Relaxed structures: Sr0.5Pb0.5SnO3/SrHf0.75Ti0.25O3 on K0.5Ag0.5Ta0.5Nb0.5O3(001)

Each layer is strained to the substrate's lattice, and an alloy is one ordered cell. In a superlattice, the layers' middles were held while the interfaces relaxed.

Bulk Sr0.5Pb0.5SnO3, strained in its (001) plane, started from a⁻a⁻c⁺ tilts (Sr0.5Pb0.5SnO3), relaxed in r2SCAN:
{"group": "P2_1/m", "cell": {"a": 5.601, "b": 8.328, "c": 5.601, "beta": 90.0}, "sites": [["O", "2e", 0.0478, 0.75, 0.0145], ["O", "2e", 0.4481, 0.75, 0.4989], ["O", "4f", 0.2073, 0.031, 0.2926], ["O", "4f", 0.3006, 0.0183, 0.8], ["Pb", "2e", 0.0052, 0.75, 0.481], ["Sn", "2a", 0, 0, 0], ["Sn", "2d", 0.5, 0, 0.5], ["Sr", "2e", 0.4935, 0.25, 0.0218]]}

A superlattice of the two layers (10 Hf, 72 O, 6 Pb, 11 Sn, 18 Sr and 3 Ti atoms), relaxed in r2SCAN:
120
Lattice="5.601 0 0 0 5.601 0 -0.0002 -0.1432 49.8145" pbc="T T T"
Sn 0.008 5.596 0
O 3.892 1.062 0.056
O 2.678 2.836 2.084
Pb 0.063 2.851 2.07
O 0.102 5.459 2.09
Sr 2.798 5.589 2.093
O 4.487 1.66 4.053
O 3.877 4.496 4.137
O 1.714 1.058 4.207
Sn 2.8 2.776 4.167
Sn 5.597 5.574 4.177
O 1.111 3.886 4.278
O 5.477 0.034 6.262
O 2.973 2.726 6.26
Pb 5.528 2.719 6.26
Sr 2.8 5.567 6.26
O 1.116 1.633 8.262
O 1.715 4.462 8.274
O 3.886 1.034 8.43
Sn 2.8 2.748 8.352
O 4.485 3.863 8.441
Sn 0 5.549 8.352
Pb 0.07 2.735 10.44
O 2.616 2.735 10.44
O 0.136 5.535 10.44
Sr 2.792 5.535 10.44
O 4.485 1.607 12.438
O 3.886 4.435 12.45
Sn 2.8 2.722 12.527
Sn 0 5.522 12.527
O 1.715 1.008 12.605
O 1.116 3.837 12.617
O 2.985 2.709 14.615
Pb 5.531 2.709 14.615
Sr 2.809 5.509 14.615
O 5.465 5.509 14.615
O 1.121 1.578 16.633
O 1.717 4.411 16.611
Sn 2.803 2.699 16.701
Sn 0.001 5.499 16.697
O 3.888 0.983 16.787
O 4.493 3.806 16.765
Pb 0.07 2.733 18.784
O 2.631 2.737 18.785
O 0.121 5.396 18.781
Sr 2.795 5.482 18.787
O 4.48 1.558 20.764
O 3.884 4.39 20.832
O 1.716 0.959 20.9
Sn 2.799 2.674 20.873
Sn 5.6 5.478 20.861
O 1.113 3.791 20.986
O 5.513 -0.063 22.939
Sr 2.797 5.459 22.93
O 2.922 2.628 22.957
Pb 5.538 2.627 22.971
O 1.748 4.41 24.996
Hf 5.589 5.454 25.029
O 3.835 0.898 25.11
O 1.05 1.599 25.087
Hf 2.791 2.655 25.075
O 4.541 3.709 25.126
O 0.042 5.442 27.111
O 2.759 2.678 27.175
Sr 5.597 2.65 27.182
Sr 2.783 5.448 27.162
O 1.659 1.07 29.181
O 4.375 1.513 29.153
Ti 2.79 2.655 29.18
O 1.208 3.788 29.2
O 3.934 4.236 29.164
Hf 5.596 5.453 29.165
Sr 5.591 2.65 31.182
O 2.811 2.653 31.177
Sr 2.799 5.455 31.179
O 5.589 5.464 31.222
O 3.842 0.899 33.292
O 1.043 1.616 33.294
Hf 2.8 2.657 33.293
O 4.558 3.698 33.292
O 1.759 4.414 33.293
Hf 0 5.457 33.293
Sr 0 2.657 35.41
O 2.801 2.657 35.415
Sr 2.8 5.457 35.41
O 5.6 5.457 35.367
O 1.668 1.068 37.422
O 4.389 1.525 37.424
Ti 2.8 2.657 37.423
O 1.212 3.789 37.423
O 3.933 4.245 37.424
Hf 0 5.457 37.423
Sr 0 2.657 39.437
O 2.799 2.657 39.432
Sr 2.8 5.457 39.437
O 0.001 5.458 39.479
O 1.765 4.417 41.542
O 3.848 0.903 41.566
O 1.045 1.616 41.552
Hf 2.802 2.659 41.551
O 4.56 3.699 41.555
Hf 0.005 5.457 41.557
O 0.028 5.434 43.633
Sr 0.013 2.663 43.67
O 2.779 2.67 43.673
Sr 2.804 5.457 43.672
O 4.397 1.525 45.637
O 1.673 1.068 45.687
Ti 2.812 2.653 45.672
O 1.225 3.792 45.721
O 3.94 4.241 45.674
Hf 0.006 5.457 45.693
O 5.547 -0.113 47.742
O 2.855 2.613 47.683
Sr 0.004 2.653 47.686
Sr 2.816 5.462 47.697
O 1.091 1.548 49.745
O 1.718 4.375 49.719
Hf 2.809 2.649 49.781
O 4.522 3.749 49.772
